Relaxed structures: GaAs0.125Sb0.875/GaAs0.3125Sb0.6875 on GaAs0.125Sb0.875(001)

Each layer is strained to the substrate's lattice, and an alloy is one quasirandom cell.

Bulk GaAs0.3125Sb0.6875, strained in its (001) plane (5 As, 16 Ga and 11 Sb atoms), relaxed in r2SCAN+rVV10:
32
Lattice="8.5588 0 0 0 8.5588 0 0 0 11.7769" pbc="T T T"
Ga 4.162 0.001 0.847
Ga 0.003 4.291 0.757
Ga 4.276 4.278 0.791
Ga 0.115 8.545 0.818
Sb 2.12 4.288 2.287
Sb 6.439 4.293 2.287
As 2.118 8.542 2.294
Sb 6.436 8.549 2.281
Ga 2.05 2.045 3.687
Ga 6.527 2.151 3.787
Ga 6.426 6.412 3.849
Ga 2.127 6.503 3.757
As 4.247 6.419 5.143
As 0.041 2.135 5.157
Sb 4.256 2.135 5.151
As 0.028 6.425 5.155
Ga 0.1 4.288 6.531
Ga 4.276 8.455 6.539
Ga 0.008 8.555 6.478
Ga 4.173 4.375 6.59
As 2.126 4.301 8.005
Sb 6.426 4.299 8.025
Sb 2.13 8.546 8.024
Sb 6.432 8.542 8.02
Ga 2.142 2.244 9.435
Ga 6.413 2.128 9.544
Ga 2.124 6.322 9.457
Ga 6.432 6.434 9.572
Sb 0.034 2.139 11.033
Sb 4.242 2.141 11.043
Sb 0.036 6.42 11.04
Sb 4.241 6.418 11.045

A superlattice of the two layers (13 As, 48 Ga and 35 Sb atoms), relaxed in r2SCAN:
96
Lattice="8.5588 0 0 0 8.5588 0 0 0 35.8241" pbc="T T T"
Ga 0.037 4.262 0.656
Ga 4.255 4.39 0.678
Ga 0.097 0.014 0.784
Ga 4.183 8.468 0.821
Sb 2.151 4.284 2.235
Sb 6.418 4.276 2.187
Sb 6.417 8.551 2.245
As 2.145 8.556 2.253
Ga 2.229 2.051 3.717
Ga 6.445 6.402 3.737
Ga 2.123 6.512 3.673
Ga 6.32 2.141 3.776
Sb 0.007 2.127 5.214
As 4.265 2.123 5.209
Sb 4.271 6.426 5.215
Sb 0.018 6.429 5.26
Ga 4.282 0.095 6.68
Ga 4.267 4.176 6.666
Ga 8.557 0.012 6.779
Ga 0.013 4.264 6.762
Sb 2.161 0.019 8.275
Sb 6.399 0.021 8.273
Sb 2.161 4.255 8.27
Sb 6.4 4.258 8.276
Ga 2.143 2.143 9.831
Ga 6.421 2.124 9.848
Ga 2.158 6.411 9.799
Ga 6.402 6.435 9.82
Sb 0.016 2.13 11.379
Sb 4.269 2.128 11.375
Sb 0.014 6.43 11.374
Sb 4.266 6.431 11.375
Ga 4.183 0.004 12.941
Ga 4.288 4.277 12.885
Ga 8.55 4.267 12.916
Ga 0.1 0.016 12.968
As 2.164 0.024 14.403
Sb 6.398 0.018 14.405
Sb 2.16 4.265 14.419
Sb 6.397 4.257 14.472
Ga 2.158 6.527 15.81
Ga 2.224 2.044 15.913
Ga 6.401 6.454 15.936
Ga 6.306 2.095 16.033
Sb 0.024 2.088 17.427
As 4.229 2.084 17.434
Sb 0.039 6.472 17.379
Sb 4.238 6.456 17.433
Ga 4.242 4.172 18.821
Ga 0.029 4.301 18.849
Ga 4.183 0.085 18.969
Ga 0.093 8.538 19.015
As 2.135 0.002 20.434
Sb 2.132 4.272 20.399
Sb 6.422 4.278 20.352
Sb 6.42 0.007 20.455
Ga 2.049 2.053 21.844
Ga 6.529 2.176 21.934
Ga 2.15 6.498 21.878
Ga 6.4 6.391 21.964
As 0.039 2.146 23.315
Sb 4.258 2.147 23.309
As 0.026 6.417 23.27
As 4.246 6.411 23.303
Ga 0.007 8.548 24.625
Ga 0.098 4.298 24.69
Ga 4.277 8.457 24.699
Ga 4.171 4.377 24.762
As 2.122 4.308 26.176
Sb 6.427 4.303 26.199
Sb 2.127 8.545 26.194
Sb 6.435 8.539 26.189
Ga 2.137 2.254 27.616
Ga 2.123 6.318 27.644
Ga 6.414 2.128 27.722
Ga 6.434 6.434 27.756
Sb 0.03 2.149 29.227
Sb 4.242 2.151 29.235
Sb 0.036 6.411 29.235
Sb 4.245 6.41 29.239
Ga 4.153 0 30.807
Ga 4.29 4.281 30.793
Ga 8.548 4.291 30.76
Ga 0.124 8.545 30.778
Sb 6.44 8.546 32.222
Sb 2.119 4.29 32.283
Sb 6.441 4.295 32.339
As 2.116 8.541 32.271
Ga 2.055 2.039 33.68
Ga 6.536 2.092 33.788
Ga 2.122 6.51 33.761
Ga 6.436 6.473 33.864
As 0.052 2.093 35.164
Sb 4.257 2.1 35.154
As 0.037 6.462 35.2
As 4.244 6.477 35.15
